Relaxed structures from a DFT study of interstitial O near the interface of amorphous Al2O3 on amorphous InGa3Zn2O8

They can include metastable forms and reference structures, such as a clean host or a free molecule. Learned potentials proposed many of the starting structures, and made any amorphous part.

A periodic cell (Al52Ga30In10O159Zn20, charge +1, net moment 1 μB), relaxed in r2SCAN:
271
Lattice="11 0 0 0 11 0 0 0 25.3497" pbc="T T T"
O 7.848 9.345 0.214
Ga 8.299 3.929 0.285
O 0.264 9.888 0.323
In 2.481 3.861 0.453
Zn 7.522 0.29 0.741
Zn 3.556 0.632 0.682
O 5.555 7.162 0.671
Ga 9.557 9.072 0.949
Ga 5.494 5.219 0.956
Ga 3.422 7.337 1.022
O 3.638 5.453 1.141
O 5.748 3.171 1.211
O 8.921 5.481 1.18
In 10.963 6.167 1.235
O 1.493 7.691 1.193
O 2.96 2.248 1.676
O 8.905 2.829 1.651
O 3.255 10.062 1.735
O 0.32 0.953 1.826
Zn 10.853 2.831 1.772
Zn 1.407 9.673 1.949
O 8.944 10.531 2.144
O 6.225 0.324 2.198
O 0.766 4.441 2.311
O 9.851 7.781 2.335
Ga 5.998 2.073 2.622
O 5.967 5.497 2.792
Zn 8.284 6.413 2.785
O 3.913 7.795 2.797
O 7.215 7.993 3.082
Ga 10.235 0.335 3.215
Zn 8.62 3.689 3.311
Ga 5.596 7.263 3.368
Ga 2.79 1.985 3.462
Ga 3.829 9.838 3.458
In 7.251 10 3.493
O 0.346 9.799 3.631
O 4.611 2.525 3.866
Zn 4.746 4.554 3.903
O 0.926 6.695 3.873
O 7.228 2.436 3.959
Ga 10.682 8.04 3.979
O 2.84 0.318 4.133
Ga 1.243 4.793 4.073
O 9.979 1.863 4.287
O 8.684 5.254 4.327
Zn 2.767 7.117 4.343
O 5.39 9.748 4.416
O 1.724 2.932 4.575
O 3.084 5.193 4.676
O 8.669 10.68 4.908
O 2.926 8.893 5.052
Zn 1.583 10.33 5.143
Ga 8.291 1.523 5.218
O 5.141 7.209 5.187
Ga 5.482 2.438 5.555
O 5.888 4.253 5.618
O 10.005 7.982 5.653
O 0.505 4.688 5.827
Zn 10.689 2.897 5.869
Ga 4.59 8.841 5.995
O 6.639 1.122 6.11
In 7.792 4.996 6.236
Zn 4.788 5.826 6.411
O 8.732 2.871 6.501
In 2.427 3.848 6.529
Zn 10.738 6.314 6.604
O 4.039 2.427 6.731
In 9.121 9.578 6.694
O 0.527 10.291 6.697
O 4.516 10.442 7.007
O 7.087 9.162 7.207
O 0.947 2.441 7.439
Ga 6.296 10.802 7.395
O 9.182 5.741 7.508
O 1.325 7.053 7.473
O 6.305 6.002 7.65
O 3.623 5.081 7.748
Zn 1.507 0.572 7.768
O 4.204 8.046 7.805
Ga 0.843 8.742 7.777
O 8.854 0.26 8.069
Ga 4.439 1.922 8.446
In 8.031 2.216 8.475
O 10.108 8.873 8.495
O 6.122 1.17 8.698
Zn 2.886 6.703 8.685
Ga 3.851 9.789 8.694
In 6.183 7.821 8.77
O 3.142 0.751 8.911
Ga 5.456 4.827 8.95
O 2.011 9.559 8.89
O 7.131 3.996 9.103
Ga 0.37 2.737 9.208
Zn 8.784 5.119 9.268
O 9.648 3.217 9.52
O 5.494 9.705 9.624
O 0.247 0.88 9.724
O 4.511 3.297 9.661
O 1.626 3.962 9.795
Ga 9.599 10.917 9.767
Ga 9.502 7.911 9.931
O 4.873 6.303 9.958
O 7.777 7.334 9.994
Zn 1.902 0.064 10.374
O 10.063 6.235 10.384
Zn 6.31 0.234 10.555
O 8.216 0.986 10.558
O 2.122 6.955 10.597
Ga 3.089 3.36 10.808
O 9.811 9.478 10.999
In 0.777 5.424 11.141
O 3.014 9.824 11.298
O 2.46 1.778 11.532
In 9.143 2.58 11.641
Zn 7.865 6.307 11.731
Ga 4.458 6.377 11.75
Ga 2.214 8.313 11.873
O 5.332 1.042 12.033
O 10.997 3.537 11.963
O 3.529 4.696 12.026
O 8.237 4.461 12.143
O 6.1 6.887 12.423
Zn 3.692 0.191 12.496
O 10.309 1.101 12.836
Ga 1.09 1.571 12.805
Ga 9.876 9.107 12.844
O 3.514 7.489 12.953
O 8.535 7.826 12.981
O 0.664 8.344 12.991
O 0.659 5.653 13.271
Ga 6.2 1.877 13.377
O 1.989 0.075 13.484
Ga 6.77 8.243 13.524
O 8.043 2.131 13.613
O 5.997 3.688 13.667
Al 0.076 4.066 13.668
Zn 4.121 4.163 13.743
Al 7.839 4.093 13.824
O 6.599 10.039 13.751
O 1.301 2.867 14.067
Al 0.75 7.067 14.26
O 9.745 10.032 14.432
Ga 9.47 0.951 14.581
O 9.575 4.042 14.594
O 7.536 5.609 14.793
Al 3.782 7.516 14.776
O 4.244 5.729 15.005
O 5.544 1.366 15.083
O 5.809 7.631 15.088
O 3.42 9.306 15.084
Al 2.061 10.488 15.117
O 2.138 6.817 15.267
O 10.387 7.293 15.321
Al 6.511 10.851 15.283
O 3.335 3.454 15.48
Al 5.916 5.815 15.614
Al 8.822 6.512 15.704
Al 1.517 2.532 15.825
O 8.096 0.393 15.89
O 10.584 1.911 15.915
Al 2.609 5.154 15.88
Al 10.01 9.005 15.927
O 2.364 0.975 16.005
O 0.74 9.668 16.026
Al 4.858 2.725 16.111
O 0.913 4.31 16.122
O 8.328 8.228 16.095
Al 9.888 3.587 16.374
O 5.877 4.154 16.461
O 5.807 9.821 16.507
Al 6.65 8.226 16.737
Al 4.141 9.376 16.721
O 8.173 2.897 16.947
O 9.08 5.221 16.933
O 4.168 7.675 17.057
O 6.772 6.39 17.18
Al 7.395 4.455 17.341
Al 8.059 1.224 17.458
O 4.447 1.984 17.613
O 2.734 5.324 17.636
O 3.003 10.238 17.634
Al 1.252 9.656 17.746
O 1.654 2.538 17.762
Al 2.817 1.067 17.882
O 10.312 9.112 18.114
O 10.416 3.489 18.184
Al 1.24 4.343 18.172
Al 2.994 6.997 18.166
O 6.645 0.613 18.331
O 1.55 8.003 18.252
O 9.454 0.801 18.46
Al 0.019 1.8 18.464
O 6.959 8.553 18.469
O 0.997 0.216 18.564
O 0.234 5.775 18.587
Al 9.573 5.088 18.908
Al 10.914 7.48 18.944
Al 7.374 6.858 18.953
O 7.644 4.822 19.064
Al 5.281 1.602 19.161
O 9.14 6.918 19.178
Al 9.54 10.24 19.337
Al 6.467 10.056 19.382
O 3.544 1.035 19.622
O 4.804 9.343 19.689
O 3.541 6.739 19.818
O 1.882 4.172 19.995
O 6.167 2.895 20.105
O 6.074 6.436 20.105
O 0.479 1.891 20.196
O 8.048 10.089 20.248
Al 1.039 0.203 20.446
Al 6.343 4.685 20.521
O 5.777 0.463 20.616
O 9.867 4.715 20.635
Al 3.123 5.256 20.604
O 2.267 9.905 20.58
Al 3.965 10.618 20.648
O 0.559 7.457 20.704
Al 4.974 7.804 20.673
O 10.567 10.241 20.752
Al 1.256 3.009 21.245
O 4.513 4.497 21.317
Al 10.984 5.899 21.397
Al 6.664 1.799 21.495
Al 1.832 8.486 21.545
O 6.297 8.584 21.632
O 3.563 8.108 21.919
Al 7.667 9.555 21.905
O 8.359 2.265 22.007
O 7.369 4.816 22.028
O 1.832 5.567 21.957
O 1.036 0.47 22.247
Al 9.077 4.041 22.154
O 2.688 2.506 22.258
O 0.114 3.628 22.419
O 3.969 10.966 22.484
Al 10.67 10.239 22.608
Al 4.194 3.37 22.662
O 9.175 9.061 22.713
O 5.689 2.437 22.841
O 9.951 6.109 22.75
O 7.146 0.073 22.859
Al 2.513 0.857 23.043
O 2.096 6.284 23.083
O 0.911 8.943 23.054
O 5.126 6.366 23.313
Al 6.699 5.718 23.421
Al 8.471 1.287 23.51
Al 4.273 7.847 23.51
Al 5.416 10.783 23.547
Al 9.325 7.485 23.565
O 9.992 0.448 23.912
O 9.23 3.838 24.026
O 7.664 7.085 24.042
Al 10.993 3.864 24.132
O 5.436 9.113 24.131
O 4.069 3.463 24.421
O 2.107 0.552 24.695
O 2.963 8.069 24.675
Al 5.727 2.575 24.783
O 6.645 4.569 24.838
Al 1.125 8.414 24.804
O 5.127 0.846 24.914
O 7.539 1.872 24.893
O 0.934 5.09 24.967
O 10.348 7.711 24.992
Al 6.638 8.169 25.056
O 0.484 2.549 25.172
Al 0.417 0.727 25.303

A periodic cell (Al52Ga30In10O159Zn20, charge -1, net moment 1 μB), relaxed in r2SCAN:
271
Lattice="11 0 0 0 11 0 0 0 25.3497" pbc="T T T"
O 7.836 9.347 0.21
Ga 8.315 3.943 0.285
O 0.266 9.885 0.298
In 2.485 3.877 0.39
Zn 7.522 0.295 0.732
Zn 3.575 0.652 0.687
O 5.531 7.156 0.665
Ga 9.555 9.079 0.94
Ga 5.496 5.203 0.95
Ga 3.409 7.311 1.004
O 3.638 5.434 1.149
O 5.762 3.166 1.197
O 8.909 5.494 1.186
O 1.491 7.709 1.194
In 10.957 6.173 1.264
O 8.934 2.833 1.632
O 2.959 2.273 1.655
Zn 10.884 2.838 1.733
O 3.267 10.06 1.708
O 0.322 0.957 1.792
Zn 1.412 9.682 1.927
O 8.947 10.541 2.128
O 6.228 0.331 2.192
O 0.746 4.444 2.325
O 9.842 7.795 2.333
Ga 6.012 2.082 2.621
O 5.965 5.496 2.784
Zn 8.274 6.41 2.798
O 3.9 7.788 2.781
O 7.204 7.998 3.053
Ga 10.239 0.351 3.196
Zn 8.675 3.67 3.315
Ga 2.794 2.001 3.442
Ga 5.587 7.265 3.35
Ga 3.826 9.836 3.437
In 7.255 10.003 3.49
O 0.351 9.813 3.614
O 7.246 2.448 3.945
O 4.616 2.529 3.857
Zn 4.743 4.561 3.908
O 0.919 6.701 3.853
Ga 10.683 8.055 3.973
O 2.838 0.323 4.098
Ga 1.237 4.792 4.074
O 9.975 1.881 4.269
O 8.689 5.249 4.325
Zn 2.757 7.122 4.335
O 5.387 9.739 4.395
O 1.73 2.933 4.569
O 3.076 5.203 4.676
O 8.679 10.683 4.899
O 2.928 8.899 5.037
Zn 1.589 10.344 5.132
Ga 8.285 1.522 5.215
O 5.144 7.204 5.173
Ga 5.464 2.437 5.56
O 5.876 4.25 5.618
O 10.003 7.982 5.645
O 0.493 4.69 5.819
Zn 10.679 2.897 5.873
Ga 4.596 8.838 5.981
O 6.623 1.107 6.081
In 7.791 4.988 6.235
Zn 4.787 5.835 6.417
O 8.723 2.863 6.507
In 2.42 3.858 6.532
Zn 10.73 6.317 6.602
O 4.02 2.418 6.73
In 9.119 9.577 6.699
O 0.54 10.284 6.695
O 4.517 10.436 6.994
O 7.077 9.155 7.189
O 0.936 2.45 7.436
Ga 6.298 10.803 7.389
O 9.183 5.73 7.516
O 1.335 7.04 7.456
Zn 1.506 0.585 7.743
O 6.307 5.998 7.651
O 3.63 5.079 7.76
O 4.206 8.034 7.789
Ga 0.848 8.73 7.772
O 8.834 0.25 8.086
Ga 4.424 1.915 8.446
In 8.029 2.223 8.499
O 10.113 8.842 8.485
O 6.113 1.17 8.69
Zn 2.874 6.696 8.704
Ga 3.85 9.775 8.678
In 6.184 7.82 8.765
O 3.131 0.726 8.892
O 2.019 9.508 8.909
Ga 5.442 4.823 8.952
O 7.121 4.001 9.126
Ga 0.366 2.731 9.208
Zn 8.774 5.122 9.278
O 9.653 3.229 9.551
O 5.488 9.704 9.619
O 0.238 0.874 9.727
O 4.497 3.285 9.666
O 1.608 3.954 9.825
Ga 9.579 10.929 9.792
Ga 9.504 7.907 9.934
O 4.861 6.303 9.964
O 7.772 7.342 10.001
Zn 1.889 0.024 10.352
O 10.041 6.23 10.422
Zn 6.303 0.238 10.553
O 8.203 1.008 10.576
O 2.102 6.924 10.619
Ga 3.078 3.346 10.821
O 9.802 9.474 11.008
In 0.744 5.393 11.191
O 3.005 9.806 11.308
O 2.457 1.743 11.508
In 9.164 2.598 11.67
Zn 7.866 6.306 11.732
Ga 4.45 6.366 11.759
Ga 2.199 8.296 11.876
O 5.327 1.031 12.048
O 3.539 4.676 12.042
O 0.009 3.531 12.073
O 8.205 4.454 12.147
O 6.095 6.886 12.428
Zn 3.673 0.189 12.489
O 10.293 1.056 12.826
Ga 1.069 1.546 12.768
Ga 9.867 9.113 12.853
O 3.507 7.483 12.962
O 8.53 7.822 13.003
O 0.652 8.347 13.005
O 0.679 5.658 13.306
Ga 6.198 1.864 13.392
O 1.98 0.057 13.49
Ga 6.762 8.238 13.531
O 8.039 2.115 13.635
O 5.992 3.674 13.691
Al 0.175 4.068 13.835
Zn 4.108 4.131 13.761
Al 7.841 4.084 13.831
O 6.599 10.033 13.774
O 1.388 2.785 14.038
Al 0.741 7.081 14.28
O 9.732 10.028 14.45
Ga 9.467 0.947 14.581
O 9.557 4.025 14.591
O 7.523 5.603 14.798
Al 3.772 7.513 14.781
O 4.22 5.716 15.009
O 5.542 1.358 15.109
O 5.786 7.618 15.09
O 3.417 9.3 15.107
Al 2.063 10.488 15.124
O 2.13 6.84 15.285
Al 6.508 10.844 15.307
O 10.383 7.3 15.353
O 3.33 3.446 15.519
Al 5.897 5.799 15.609
Al 8.811 6.513 15.701
Al 1.543 2.526 15.809
O 8.098 0.383 15.913
O 10.595 1.911 15.9
O 0.862 4.313 15.859
Al 2.563 5.156 15.865
O 2.366 0.965 16.039
Al 9.997 9.018 15.953
O 0.74 9.678 16.031
Al 4.848 2.709 16.141
O 8.307 8.224 16.088
Al 9.894 3.584 16.363
O 5.87 4.138 16.465
O 5.791 9.806 16.513
Al 6.633 8.215 16.735
Al 4.129 9.353 16.748
O 9.079 5.21 16.921
O 8.183 2.892 16.952
O 4.15 7.652 17.082
O 6.753 6.376 17.167
Al 7.391 4.444 17.331
Al 8.057 1.226 17.473
O 4.443 1.97 17.648
O 2.661 5.313 17.618
O 2.999 10.228 17.656
O 1.666 2.596 17.76
Al 1.255 9.664 17.752
Al 2.812 1.062 17.905
O 10.283 9.154 18.075
O 10.447 3.51 18.178
Al 2.969 6.974 18.192
O 1.52 7.994 18.226
O 6.645 0.591 18.328
Al 1.299 4.351 18.38
O 9.465 0.845 18.477
Al 0.037 1.826 18.496
O 6.936 8.537 18.463
O 1.006 0.24 18.567
O 0.24 5.777 18.625
Al 9.56 5.091 18.882
Al 7.342 6.839 18.93
Al 10.854 7.501 18.88
O 7.627 4.811 19.047
O 9.104 6.907 19.061
Al 5.284 1.567 19.192
Al 9.55 10.277 19.337
Al 6.462 10.038 19.392
O 3.529 0.989 19.648
O 4.797 9.331 19.665
O 3.538 6.741 19.835
O 6.219 2.851 20.087
O 1.945 4.248 20.112
O 6.08 6.431 20.109
O 0.567 1.934 20.213
O 8.058 10.083 20.223
Al 1.071 0.207 20.469
Al 6.327 4.659 20.516
O 5.789 0.436 20.622
O 9.834 4.753 20.614
O 0.266 7.65 20.622
O 2.22 9.823 20.586
Al 4.987 7.804 20.665
Al 3.92 10.54 20.66
O 10.535 10.356 20.764
Al 3.13 5.373 20.856
Al 1.31 3.06 21.302
O 4.596 4.452 21.252
Al 10.86 6.037 21.353
Al 6.688 1.783 21.496
Al 1.809 8.305 21.53
O 6.326 8.603 21.598
O 1.604 6.328 21.858
O 3.619 8.151 21.903
Al 7.69 9.571 21.888
O 8.382 2.278 22.007
O 7.366 4.808 22.022
Al 9.089 4.095 22.16
O 1.073 0.447 22.267
O 2.724 2.479 22.276
O 0.139 3.721 22.409
O 3.98 10.944 22.479
Al 4.213 3.396 22.641
O 2.565 5.442 22.565
Al 10.698 10.222 22.598
O 9.813 6.108 22.722
O 9.18 9.073 22.715
O 5.7 2.428 22.832
O 7.166 0.08 22.85
O 0.9 8.885 23.042
Al 2.547 0.844 23.052
O 5.153 6.363 23.295
Al 6.716 5.716 23.412
Al 8.501 1.306 23.504
Al 4.269 7.822 23.487
Al 5.428 10.773 23.531
Al 9.294 7.503 23.577
O 10.017 0.455 23.904
O 9.252 3.834 24.031
Al 0.019 3.916 24.123
O 7.644 7.098 24.059
O 5.417 9.104 24.128
O 4.105 3.476 24.41
O 2.927 7.951 24.622
O 2.131 0.539 24.701
Al 5.744 2.57 24.763
O 6.663 4.573 24.833
Al 1.113 8.388 24.792
O 5.14 0.84 24.9
O 7.552 1.87 24.883
O 0.909 5.14 24.997
O 10.333 7.705 24.991
O 0.53 2.567 25.129
Al 6.616 8.172 25.063
Al 0.432 0.731 25.274

A periodic cell (Al52Ga30In10O159Zn20, charge +2), relaxed in HSE06:
271
Lattice="11 0 0 0 11 0 0 0 25.3497" pbc="T T T"
Ga 8.342 3.924 0.195
O 7.86 9.36 0.208
O 0.27 9.893 0.278
In 2.482 3.844 0.407
O 5.494 7.099 0.493
Zn 3.572 0.667 0.713
Zn 7.541 0.319 0.75
Ga 9.569 9.085 0.94
Ga 5.498 5.186 0.983
Ga 3.412 7.288 0.962
O 3.642 5.414 1.089
O 8.895 5.507 1.063
O 1.497 7.695 1.149
O 5.815 3.2 1.206
In 10.951 6.177 1.255
O 8.962 2.869 1.573
O 0.31 0.997 1.726
O 2.958 2.284 1.69
Zn 10.899 2.871 1.661
O 3.271 10.08 1.737
Zn 1.429 9.667 1.897
O 8.965 10.543 2.128
O 6.263 0.355 2.214
O 0.722 4.463 2.323
O 9.844 7.785 2.314
Ga 6.027 2.099 2.634
Zn 8.25 6.401 2.728
O 3.922 7.769 2.719
O 5.958 5.544 2.774
O 7.179 8.019 2.922
Ga 10.27 0.378 3.145
Zn 8.68 3.657 3.28
Ga 5.588 7.313 3.378
Ga 2.818 2.015 3.478
Ga 3.837 9.863 3.451
In 7.272 9.994 3.474
O 0.356 9.83 3.577
O 0.913 6.715 3.828
O 7.278 2.45 3.927
O 4.639 2.548 3.86
Zn 4.764 4.589 3.925
Ga 10.683 8.068 3.953
O 2.867 0.342 4.13
Ga 1.241 4.805 4.067
O 9.981 1.848 4.264
O 8.652 5.253 4.265
Zn 2.761 7.121 4.256
O 5.41 9.672 4.362
O 1.74 2.952 4.575
O 3.076 5.214 4.643
O 8.626 10.667 4.921
O 2.946 8.889 4.984
Zn 1.596 10.321 5.11
Ga 8.28 1.509 5.202
O 5.155 7.189 5.176
Ga 5.45 2.445 5.574
O 5.886 4.248 5.612
O 9.994 8.011 5.614
O 0.491 4.7 5.8
Zn 10.665 2.912 5.876
Ga 4.583 8.815 5.973
O 6.609 1.123 6.075
In 7.785 4.982 6.184
Zn 4.78 5.832 6.437
O 8.715 2.852 6.481
In 2.4 3.86 6.524
Zn 10.729 6.337 6.588
O 4.014 2.436 6.735
In 9.089 9.563 6.689
O 0.592 10.292 6.695
O 4.505 10.418 6.966
O 7.07 9.162 7.212
O 0.929 2.475 7.44
O 9.161 5.719 7.447
Ga 6.274 10.8 7.364
O 1.307 7.068 7.466
O 3.582 5.075 7.73
O 6.296 5.977 7.659
Zn 1.485 0.612 7.76
O 4.205 8.026 7.766
Ga 0.852 8.759 7.787
O 8.848 0.256 8.058
Ga 4.418 1.915 8.443
O 10.095 8.845 8.44
In 8.02 2.203 8.466
O 6.103 1.156 8.672
Zn 2.862 6.694 8.675
Ga 3.844 9.77 8.653
In 6.161 7.804 8.767
O 3.129 0.724 8.88
O 2.033 9.49 8.943
Ga 5.462 4.812 8.973
O 7.124 3.969 9.104
Ga 0.359 2.732 9.222
Zn 8.779 5.109 9.217
O 9.633 3.199 9.501
O 5.464 9.689 9.605
O 0.25 0.864 9.69
O 4.484 3.284 9.655
O 1.62 3.933 9.824
Ga 9.586 10.935 9.757
Ga 9.48 7.887 9.87
O 4.869 6.286 9.958
O 7.768 7.286 9.959
O 10.086 6.231 10.312
Zn 1.919 0.05 10.368
O 8.204 0.99 10.549
Zn 6.27 0.233 10.55
O 2.17 6.903 10.637
Ga 3.079 3.33 10.834
O 9.779 9.457 10.936
In 0.758 5.412 11.122
O 2.97 9.821 11.369
O 2.442 1.75 11.564
In 9.115 2.588 11.628
Zn 7.791 6.293 11.725
Ga 4.393 6.364 11.743
O 10.954 3.545 11.933
Ga 2.203 8.289 11.89
O 3.55 4.656 12.039
O 5.319 1.005 12.072
O 8.2 4.448 12.156
O 6.038 6.893 12.415
Zn 3.671 0.152 12.569
O 10.301 1.139 12.829
Ga 9.841 9.055 12.756
Ga 1.092 1.536 12.856
O 8.472 7.826 12.941
O 3.473 7.459 12.996
O 0.622 8.294 12.957
O 0.672 5.604 13.243
Ga 6.188 1.844 13.411
Ga 6.715 8.232 13.518
O 1.96 0.062 13.581
O 8.031 2.109 13.62
Al 0.039 4.037 13.633
O 5.991 3.65 13.709
Al 7.822 4.069 13.835
Zn 4.126 4.153 13.768
O 6.553 10.016 13.801
O 1.271 2.869 14.087
Al 0.741 7.012 14.218
O 9.726 10.031 14.311
Ga 9.441 0.962 14.552
O 9.565 4.043 14.6
O 7.513 5.572 14.821
Al 3.735 7.488 14.824
O 4.221 5.708 15.04
O 5.537 1.345 15.123
O 5.808 7.605 15.108
O 3.344 9.274 15.132
O 10.339 7.252 15.22
Al 1.984 10.454 15.216
O 2.09 6.766 15.279
Al 6.491 10.828 15.329
O 3.312 3.424 15.503
Al 5.895 5.795 15.637
Al 8.806 6.468 15.716
Al 9.963 8.969 15.714
O 8.107 0.344 15.898
O 10.554 1.896 15.894
Al 1.466 2.51 15.853
Al 2.59 5.117 15.899
O 2.288 0.953 16.078
Al 4.83 2.699 16.145
O 8.349 8.213 16.108
O 0.609 9.646 16.123
O 0.892 4.274 16.192
Al 9.887 3.562 16.384
O 5.848 4.134 16.498
O 5.767 9.789 16.542
Al 6.648 8.205 16.732
Al 4.091 9.35 16.753
O 8.168 2.864 16.931
O 9.079 5.193 16.951
O 4.133 7.64 17.037
O 6.789 6.375 17.183
Al 7.396 4.419 17.319
Al 8.089 1.195 17.461
O 4.408 1.927 17.632
O 2.724 5.305 17.651
O 2.911 10.179 17.655
O 1.627 2.527 17.842
Al 2.76 1.022 17.927
Al 1.145 9.598 17.872
O 10.369 3.441 18.22
Al 1.244 4.333 18.185
Al 2.99 6.97 18.171
O 6.656 0.585 18.318
O 1.536 7.928 18.326
O 9.446 0.78 18.527
O 6.983 8.521 18.464
O 10.39 9.052 18.456
Al 0.009 1.801 18.573
O 0.977 0.225 18.656
O 0.195 5.691 18.664
Al 7.395 6.828 18.95
O 7.612 4.77 19.049
Al 9.542 5.002 18.956
Al 10.927 7.386 19.076
Al 5.265 1.541 19.154
O 9.139 6.819 19.289
Al 6.478 10.046 19.328
Al 9.53 10.238 19.448
O 3.533 0.971 19.649
O 4.834 9.329 19.661
O 3.612 6.768 19.805
O 1.957 4.286 20.05
O 6.206 2.814 20.063
O 6.099 6.421 20.105
O 0.517 1.944 20.314
O 8.003 10.025 20.281
Al 6.302 4.626 20.432
Al 1.029 0.217 20.533
O 5.768 0.406 20.611
Al 3.238 5.31 20.642
Al 5 7.807 20.625
O 2.203 9.861 20.594
O 9.754 4.534 20.707
Al 3.938 10.542 20.662
O 0.688 7.162 20.848
O 10.513 10.336 20.875
Al 1.403 3.097 21.234
O 4.605 4.381 21.205
Al 6.64 1.738 21.46
Al 10.893 5.677 21.51
Al 1.838 8.407 21.555
O 6.247 8.502 21.75
O 3.608 8.253 21.867
Al 7.622 9.515 21.931
O 8.309 2.242 21.989
O 7.217 4.805 22.022
Al 8.812 4.014 22.131
O 2.743 2.473 22.25
O 1.068 0.43 22.334
O 0.595 4.182 22.376
O 2.776 5.845 22.352
O 3.986 10.942 22.511
Al 4.231 3.351 22.652
O 9.767 6.103 22.737
O 9.138 9.063 22.743
Al 10.667 10.217 22.666
O 5.688 2.357 22.833
O 7.154 0.063 22.859
O 0.887 8.863 23.041
Al 2.552 0.855 23.07
O 4.952 6.415 23.135
O 3.72 5.535 23.28
Al 6.655 5.731 23.407
Al 8.471 1.279 23.491
Al 4.253 8.127 23.463
Al 9.255 7.496 23.578
Al 5.447 10.876 23.555
O 9.989 0.462 23.916
O 9.315 3.773 23.886
Al 0.077 4.008 24.049
O 7.537 7.131 23.989
O 5.445 9.204 24.189
O 4.089 3.338 24.434
O 2.938 8.03 24.602
O 2.15 0.56 24.719
Al 5.744 2.559 24.795
O 6.623 4.576 24.766
Al 1.094 8.392 24.794
O 7.565 1.911 24.868
O 5.185 0.844 24.977
O 0.557 2.608 25.019
O 0.946 5.17 25.009
O 10.307 7.715 24.98
Al 6.624 8.219 25.104
Al 0.44 0.757 25.241
